Relaxed structures from a DFT study of Mo(CH3C(CH2)(CH3)N) adsorbed on Si-terminated Mo5Si3(110)

They can include metastable forms and reference structures, such as a clean host or a free molecule. Learned potentials proposed many of the starting structures, and made any amorphous part.

A slab (C4H8Mo31NSi24), relaxed in rev-vdW-DF2 with the first 21 atoms held:
68
Lattice="10.0396 0 0 -0.743 10.012 0 0 0 25" pbc="T T F"
Si 9.141 0.834 6
Si 7.344 2.503 6
Si 5.547 4.172 6
Si 3.75 5.84 6
Si 1.953 7.509 6
Si 0.156 9.178 6
Mo 6.842 0.161 7.01
Mo 1.4 1.508 7.01
Mo 3.248 3.498 7.01
Mo 7.846 4.845 7.01
Mo -0.346 6.835 7.01
Mo 4.251 8.183 7.01
Si 4.121 0.834 7.129
Si 0.527 4.172 7.129
Si 6.973 7.509 7.129
Mo 8.93 2.409 8.058
Mo 5.758 2.597 8.058
Mo 5.335 5.746 8.058
Mo 2.164 5.935 8.058
Mo 1.741 9.083 8.058
Mo 8.61 9.272 8.058
Si 0.757 0.834 9.373
Si 7.451 0.816 9.399
Mo 3.214 1.664 9.397
Mo 1.398 3.359 9.428
Si 3.874 4.173 9.396
Si 7.22 4.176 9.371
Mo -0.364 4.992 9.427
Mo 7.852 6.698 9.419
Si 0.276 7.509 9.375
Si 3.631 7.504 9.406
Mo 6.068 8.326 9.45
Mo 4.996 0.007 9.482
Mo 8.928 2.399 10.725
Mo 5.773 2.564 10.682
Mo 2.158 5.926 10.718
Mo 1.739 9.078 10.75
Mo 8.577 9.271 10.737
Mo 5.33 5.77 10.773
Si 3.904 0.927 11.744
Mo 1.34 1.534 11.727
Mo 7.834 4.862 11.716
Mo -0.354 6.838 11.733
Mo 3.208 3.508 11.764
Si 0.503 4.183 11.837
Si 7.021 7.464 11.792
Mo 6.845 0.112 11.898
Mo 4.236 8.226 11.917
Si 9.152 0.823 12.796
Si 7.398 2.583 12.801
Si 5.536 4.141 12.815
Si 3.716 5.834 12.777
Si 1.9 7.493 12.758
Si 0.14 9.18 12.774
N 4.881 9.498 13.437
Mo 5.284 1.709 13.573
H 6.371 7.585 14.784
H 7.238 9.148 14.844
C 5.066 9.323 14.935
H 3.878 7.506 15.184
C 6.372 8.592 15.235
H 2.932 9.019 15.263
C 5.776 0.766 15.422
C 3.892 8.548 15.532
H 6.721 1.127 15.852
H 4.943 0.976 16.12
H 6.49 8.484 16.325
H 3.984 8.55 16.629

A slab (C4H8Mo31NSi24), relaxed in rev-vdW-DF2 with the first 21 atoms held:
68
Lattice="10.0396 0 0 -0.743 10.012 0 0 0 25" pbc="T T F"
Si 9.141 0.834 6
Si 7.344 2.503 6
Si 5.547 4.172 6
Si 3.75 5.84 6
Si 1.953 7.509 6
Si 0.156 9.178 6
Mo 6.842 0.161 7.01
Mo 1.4 1.508 7.01
Mo 3.248 3.498 7.01
Mo 7.846 4.845 7.01
Mo -0.346 6.835 7.01
Mo 4.251 8.183 7.01
Si 4.121 0.834 7.129
Si 0.527 4.172 7.129
Si 6.973 7.509 7.129
Mo 8.93 2.409 8.058
Mo 5.758 2.597 8.058
Mo 5.335 5.746 8.058
Mo 2.164 5.935 8.058
Mo 1.741 9.083 8.058
Mo 8.61 9.272 8.058
Mo 5.01 0.012 9.412
Si 0.767 0.845 9.366
Si 7.468 0.824 9.425
Mo 3.248 1.653 9.414
Mo 1.41 3.35 9.439
Si 3.887 4.151 9.383
Si 7.21 4.159 9.392
Mo -0.351 4.988 9.436
Mo 7.864 6.679 9.407
Si 0.274 7.523 9.372
Si 3.616 7.516 9.363
Mo 6.099 8.332 9.434
Mo 5.331 5.751 10.711
Mo 2.125 5.912 10.726
Mo 1.758 9.092 10.742
Mo 8.626 9.3 10.722
Mo 8.945 2.463 10.781
Mo 5.768 2.562 10.796
Mo 1.528 1.515 11.688
Mo 3.285 3.522 11.746
Mo 7.887 4.9 11.743
Mo -0.312 6.795 11.716
Si 7.003 7.446 11.738
Mo 4.21 8.187 11.694
Si 4.134 0.839 11.801
Mo 6.757 0.109 11.906
Si 0.551 4.162 11.867
Si 9.386 0.958 12.733
Si 5.574 4.263 12.744
Si 3.748 5.856 12.758
Si 1.973 7.498 12.784
Si 7.365 2.602 12.865
Si 0.193 9.163 12.865
Mo 7.755 8.87 13.533
N 6.222 9.939 13.947
H 4.697 1.467 14.445
C 7.302 2.217 14.758
C 6.688 0.825 15.075
H 8.339 2.279 15.131
C 5.174 0.94 15.285
H 6.733 3.012 15.267
H 3.978 9.954 15.37
H 8.433 0.084 16.157
H 4.965 1.507 16.205
C 7.349 0.222 16.327
H 6.154 9.261 16.574
H 7.235 0.889 17.195

A slab (C4H8Mo31NSi24), relaxed in rev-vdW-DF2 with the first 21 atoms held:
68
Lattice="10.0396 0 0 -0.743 10.012 0 0 0 25" pbc="T T F"
Si 9.141 0.834 6
Si 7.344 2.503 6
Si 5.547 4.172 6
Si 3.75 5.84 6
Si 1.953 7.509 6
Si 0.156 9.178 6
Mo 6.842 0.161 7.01
Mo 1.4 1.508 7.01
Mo 3.248 3.498 7.01
Mo 7.846 4.845 7.01
Mo -0.346 6.835 7.01
Mo 4.251 8.183 7.01
Si 4.121 0.834 7.129
Si 0.527 4.172 7.129
Si 6.973 7.509 7.129
Mo 8.93 2.409 8.058
Mo 5.758 2.597 8.058
Mo 5.335 5.746 8.058
Mo 2.164 5.935 8.058
Mo 1.741 9.083 8.058
Mo 8.61 9.272 8.058
Si 7.494 0.831 9.347
Si 0.761 0.843 9.378
Mo 3.235 1.645 9.405
Mo 1.41 3.345 9.439
Si 3.881 4.152 9.38
Si 7.225 4.16 9.391
Mo -0.337 4.985 9.437
Mo 7.878 6.668 9.381
Si 0.295 7.517 9.397
Si 3.63 7.523 9.442
Mo 4.264 10.009 9.428
Mo 6.094 8.335 9.451
Mo 5.299 5.752 10.729
Mo 8.65 9.264 10.739
Mo 8.912 2.421 10.774
Mo 5.742 2.58 10.761
Mo 2.155 5.93 10.765
Mo 1.779 9.075 10.796
Mo 6.82 0.172 11.704
Si 4.069 0.887 11.75
Mo 1.439 1.472 11.725
Mo 3.234 3.494 11.743
Si 7.079 7.264 11.671
Mo 7.867 4.761 11.771
Mo -0.312 6.751 11.751
Si 0.541 4.135 11.86
Mo 4.375 8.266 12.029
Si 5.536 4.226 12.743
Si 9.262 0.886 12.77
Si 3.753 5.84 12.788
Si 1.979 7.525 12.809
Si 7.222 2.448 12.908
Si 0.07 9.103 12.91
Mo 7.506 8.773 13.403
N 5.574 9.425 13.569
H 4.083 1.032 14.368
C 6.748 1.714 14.667
C 6.096 0.278 14.78
C 4.607 0.408 15.108
H 6.071 2.447 15.136
H 3.388 9.427 15.12
H 7.684 1.745 15.25
H 7.149 9.408 15.715
C 6.055 9.523 15.919
H 5.611 8.524 16.044
H 4.474 0.88 16.094
H 6.739 0.051 16.876
